Relaxed structures: PtAl2 with Pb on 6 of 14 Al sites

The cell and atoms relaxed within their starting symmetry. The learned potential PET-MAD chose the sites of any additives.

The crystal (Al8Pb6Pt7), relaxed in r2SCAN:
{"group": "P-1", "cell": {"a": 7.457, "b": 7.616, "c": 8.261, "alpha": 102.83, "beta": 99.44, "gamma": 99.89}, "sites": [["Al", "2i", 0.1122, 0.1718, 0.4694], ["Al", "2i", 0.2461, 0.7749, 0.6674], ["Al", "2i", 0.326, 0.5199, 0.4025], ["Al", "2i", 0.4657, 0.1177, 0.6524], ["Pb", "2i", 0.0684, 0.4274, 0.8135], ["Pb", "2i", 0.172, 0.9384, 0.0977], ["Pb", "2i", 0.4296, 0.2935, 0.0533], ["Pt", "1g", 0, 0.5, 0.5], ["Pt", "2i", 0.1543, 0.0662, 0.7447], ["Pt", "2i", 0.3029, 0.623, 0.1334], ["Pt", "2i", 0.4319, 0.2116, 0.3821]]}
